Relaxed structures from a DFT study of an O vacancy in amorphous In-Ga-Zn oxide (In:Ga:Zn = 2:1:1)

They can include metastable forms and reference structures, such as a clean host or a free molecule. Learned potentials proposed many of the starting structures, and made any amorphous part.

A periodic cell (Ga18In36O98Zn18), relaxed in HSE06:
170
Lattice="13.0015 0 0 0 13.0015 0 0 0 13.0015" pbc="T T T"
O 12.118 6.359 0.049
O 0.468 0.473 0.068
O 3.184 1.689 0.063
Zn 7.237 2.871 0.18
In 2.698 3.658 0.194
O 0.707 4.193 0.306
Ga 2.148 12.659 0.429
O 7.792 6.292 0.478
In 9.555 12.64 0.459
O 6.595 0.996 0.616
In 1.145 6.424 0.587
O 11.26 11.43 0.569
Ga 7.84 8.137 0.748
In 3.837 8.629 0.718
O 9.605 8.728 0.708
O 4.429 10.628 0.743
O 5.702 4.002 0.882
Ga 9.207 5.205 0.947
O 3.156 5.55 0.918
O 5.38 7.363 1.076
Zn 4.721 1.382 1.154
O 1.877 8.326 1.162
O 11.344 3.589 1.272
O 1.102 11.301 1.38
Ga 9.996 2.42 1.452
O 8.492 3.586 1.646
O 12.135 8.686 1.741
Ga 0.784 9.555 1.925
In 12.481 12.704 1.854
O 3.254 12.998 1.927
O 10.544 0.757 2.091
O 8.938 11.465 2.082
In 10.479 9.963 2.165
O 2.409 3.27 2.329
In 0.146 3.596 2.344
O 10.008 5.963 2.412
O 7.283 8.804 2.417
Zn 6.867 0.718 2.652
O 1.079 5.732 2.705
In 4.213 11.272 2.712
Ga 2.885 5.053 2.779
Zn 7.319 10.679 2.763
O 0.346 1.363 2.851
Zn 2.354 1.415 2.945
O 5.408 2.047 2.898
In 6.15 4.054 2.93
Zn 11.325 7.291 2.924
O 4.153 9.097 3.098
In 5.65 7.581 3.158
O 6.067 12.009 3.251
O 4.605 5.587 3.448
O 11.589 11.397 3.454
O 7.329 5.623 3.699
O 10.067 8.675 3.839
O 0.94 9.612 3.766
O 8.298 1.066 3.879
Ga 9.145 5.327 3.891
In 9.724 12.483 3.866
O 12.8 3.616 4.433
O 9.86 3.72 4.399
O 3.449 11.292 4.642
O 2.453 4.566 4.749
O 11.925 6.58 4.703
Zn 8.34 9.126 4.711
O 8.268 11.111 4.707
O 2.991 1.224 4.785
Zn 4.945 1.74 4.79
In 0.964 6.171 4.794
In 2.776 9.297 4.828
Ga 12.874 10.724 4.805
In 12.69 1.375 4.91
Ga 9.297 2.102 5.045
O 0.634 12.433 5.044
O 10.717 0.896 5.116
O 5.897 3.555 5.069
O 2.687 7.265 5.115
O 6.556 8.028 5.087
Zn 11.419 4.594 5.353
In 4.356 4.94 5.521
Zn 6.683 11.928 5.472
Ga 2.439 12.545 5.473
O 9.369 6.202 5.561
Zn 7.371 6.346 5.622
In 10.725 8.002 5.839
In 1.825 2.863 5.864
O 5.67 0.431 5.992
O 11.848 9.801 6.048
O 1.482 10.251 6.438
O 8.89 8.787 6.581
O 8.6 2.315 6.696
O 3.746 3.228 6.712
Zn 6.963 3.366 6.69
O 3.861 9.056 6.741
O 0.94 6.325 6.891
In 5.874 8.769 6.929
O 4.743 6.217 7.075
O 7.375 5.263 7.241
O 6.707 10.665 7.161
O 11.292 4.601 7.297
In 2.834 7.125 7.289
O 2.847 12.656 7.344
In 9.386 5.524 7.807
In 8.934 10.372 7.825
In 4.961 0.769 7.864
In 12.877 10.302 7.853
O 10.72 7.177 7.964
In 2.952 10.539 7.962
O 9.428 12.322 8.091
O 12.614 12.446 8.052
In 1.24 0.733 8.344
O 6.423 2.335 8.259
O 0.436 2.653 8.25
In 8.273 1.066 8.365
In 12.614 6.079 8.372
Ga 3.745 3.587 8.496
O 2.48 4.89 8.758
O 6.083 8.036 8.84
O 10.933 10.153 8.788
O 3.45 1.762 8.929
In 11.469 3.186 8.902
In 6.092 5.993 8.875
O 6.479 12.8 8.936
Ga 11.042 12.651 8.984
O 10.409 1.422 9.109
Ga 6.279 10.993 9.106
O 12.866 8.007 9.205
O 4.551 10.426 9.238
O 2.939 7.681 9.282
O 1.401 10.355 9.322
O 9.589 4.123 9.413
O 5.176 4.236 9.448
Ga 11.075 8.419 9.391
O 7.83 10.035 9.621
Zn 1.214 3.641 9.798
O 8.042 6.276 9.77
O 12.556 4.751 10.008
Ga 6.377 2.893 10.112
Zn 4.593 8.5 10.081
O 1.27 1.146 10.397
O 7.956 1.703 10.379
Zn 8.068 8.113 10.422
In 3.096 5.828 10.543
In 1.408 8.67 10.599
Ga 8.695 4.902 10.821
O 10.074 8.048 10.828
O 11.653 12.608 10.81
In 3.285 1.393 11.023
Zn 9.813 1.869 11.026
O 5.017 6.476 11.024
O 5.343 1.695 11.074
O 2.717 3.707 11.101
O 11.727 2.49 11.285
O 5.897 11.415 11.271
Ga 12.786 0.982 11.446
In 6.806 0.286 11.54
O 7.157 4.048 11.463
O 1.685 6.845 11.606
O 3.553 9.232 11.628
Zn 7.653 10.443 11.652
O 12.73 9.349 11.768
Zn 12.099 11.078 11.842
O 8.496 12.089 11.846
O 3.035 12.326 11.836
Ga 4.242 10.947 11.897
O 7.215 8.695 12.111
In 11.931 4.415 12.231
O 9.848 4.881 12.239
In 11.245 8.118 12.589
In 5.816 5.761 12.803
O 9.301 1.664 12.886
